Relaxed structures from a DFT study of the aqueous cleavage of the Si-C bond of Si(OSiH3)3-CH3 (a cluster model of a low-k organosilicate) by H3PO4; 3 further explicit waters

They can include metastable forms and fragments. Learned potentials proposed many of the starting structures.

The reactants' complex (1 C, 21 H, 10 O, 1 P and 4 Si atoms, singlet), relaxed in B3LYP-D4 in a continuum of water:
37
pbc="F F F"
Si -0.274 -0.385 -3.079
O 0.818 -0.169 -1.867
Si 1.695 -0.721 -0.618
O 0.752 -1.804 0.2
Si 0.926 -3.261 0.997
O 1.924 0.536 0.413
Si 2.045 2.194 0.383
C 3.285 -1.473 -1.138
O -1.171 1.462 1.02
P -2.065 0.235 1.408
O -1.821 -0.893 0.32
O -1.48 -0.26 2.77
O -3.522 0.503 1.492
O -2 2.809 -1.002
O 1.083 -0.374 2.996
O -4.566 2.099 -0.482
H -1.087 -1.595 -2.818
H 0.449 -0.529 -4.364
H -1.149 0.808 -3.135
H 2.21 -3.269 1.733
H 0.908 -4.357 0.003
H -0.218 -3.385 1.923
H 1.72 2.685 1.739
H 3.439 2.56 0.036
H 1.121 2.761 -0.622
H 3.858 -1.823 -0.265
H 3.107 -2.331 -1.807
H 3.897 -0.734 -1.679
H -1.457 1.982 0.184
H -0.891 -1.227 0.262
H -0.461 -0.3 2.858
H -2.97 2.602 -0.949
H -1.703 2.442 -1.85
H 1.459 -0.023 2.163
H 1.406 0.217 3.693
H -4.277 1.479 0.231
H -4.991 1.538 -1.149

The products' complex (1 C, 21 H, 10 O, 1 P and 4 Si atoms, singlet), relaxed in B3LYP-D4 in a continuum of water:
37
pbc="F F F"
Si 2.476 0.27 2.957
O 1.078 0.684 2.183
Si -0.044 0.331 1.09
O -1.492 0.751 1.657
Si -3.13 0.632 1.472
O -0.011 -1.219 0.664
Si -0.222 -2.832 0.919
C 3.355 -0.535 -0.651
O 0.526 0.923 -2.758
P -0.36 1.413 -1.676
O -1.756 0.713 -1.589
O -0.641 2.941 -1.801
O 0.302 1.228 -0.249
O 0.75 -1.815 -2.92
O -1.819 -1.778 -2.093
O -1.637 4.132 0.258
H 2.803 -1.145 2.67
H 3.565 1.153 2.484
H 2.266 0.46 4.41
H -3.722 0.579 2.828
H -3.633 1.825 0.756
H -3.468 -0.6 0.725
H -1.666 -3.129 1.052
H 0.484 -3.223 2.162
H 0.35 -3.558 -0.235
H 3.119 0.505 -0.385
H 2.501 -1.178 -0.396
H 4.243 -0.866 -0.094
H 3.551 -0.598 -1.731
H 0.783 -0.83 -2.88
H -1.052 3.398 -0.985
H -1.803 -0.298 -1.81
H 1.354 -2.112 -2.222
H -2.4 -1.997 -2.838
H -0.892 -1.934 -2.42
H -2.569 3.888 0.383
H -1.191 3.82 1.064

An intermediate (1 C, 21 H, 10 O, 1 P and 4 Si atoms, singlet), relaxed in B3LYP-D4 in a continuum of water:
37
pbc="F F F"
Si 0.643 2.148 1.653
O 0.193 1.15 0.382
Si 0.185 -0.553 0.416
O -1.139 -1.263 1.166
Si -1.199 -1.857 2.723
O 1.111 -0.562 1.896
Si 2.55 -0.968 2.544
C 1.403 -1.544 -0.586
O -1.531 0.543 -3.488
P -1.807 0.52 -1.967
O -1.572 1.978 -1.413
O -0.948 -0.441 -1.186
O -3.316 0.168 -1.871
O 0.691 1.474 -4.21
O -3.72 -1.214 0.211
O 1.972 1.827 -1.867
H 0.293 3.509 1.177
H -0.126 1.849 2.878
H 2.099 2.094 1.907
H -0.161 -2.884 2.964
H -1.112 -0.782 3.735
H -2.532 -2.499 2.827
H 2.601 -0.458 3.938
H 3.679 -0.376 1.779
H 2.733 -2.443 2.571
H 1.07 -1.785 -1.602
H 1.629 -2.483 -0.054
H 2.349 -0.981 -0.654
H 0.592 2.348 -4.619
H -0.916 1.925 -0.665
H 2.7 1.195 -1.754
H 1.201 1.627 -3.367
H -0.613 0.945 -3.796
H -4 -2.119 0.001
H -3.558 -0.396 -1.034
H 1.34 1.602 -1.159
H -2.785 -1.293 0.526

A reactant or product on its own (11 H, 7 O, 1 P and 4 Si atoms, singlet), relaxed in B3LYP-D4 in a continuum of water:
23
pbc="F F F"
O 1.586 0.119 -1.741
P 0.294 0.84 -2.313
O -0.358 -0.11 -3.392
O 0.498 2.179 -2.879
O -0.641 0.775 -1.058
Si -0.446 0.424 0.556
O -1.804 0.864 1.28
Si -3.263 0.453 1.939
O -0.187 -1.156 0.706
Si 0.298 -2.589 0.04
O 0.787 1.284 1.123
Si 2.431 1.414 1.262
H -0.53 -1.027 -3.108
H 2.381 0.144 -2.303
H -3.384 1.135 3.246
H -4.337 0.903 1.026
H -3.325 -1.017 2.117
H -0.095 -2.618 -1.389
H 1.767 -2.717 0.167
H -0.378 -3.677 0.78
H 2.941 2.296 0.19
H 2.716 2.009 2.587
H 3.048 0.072 1.163
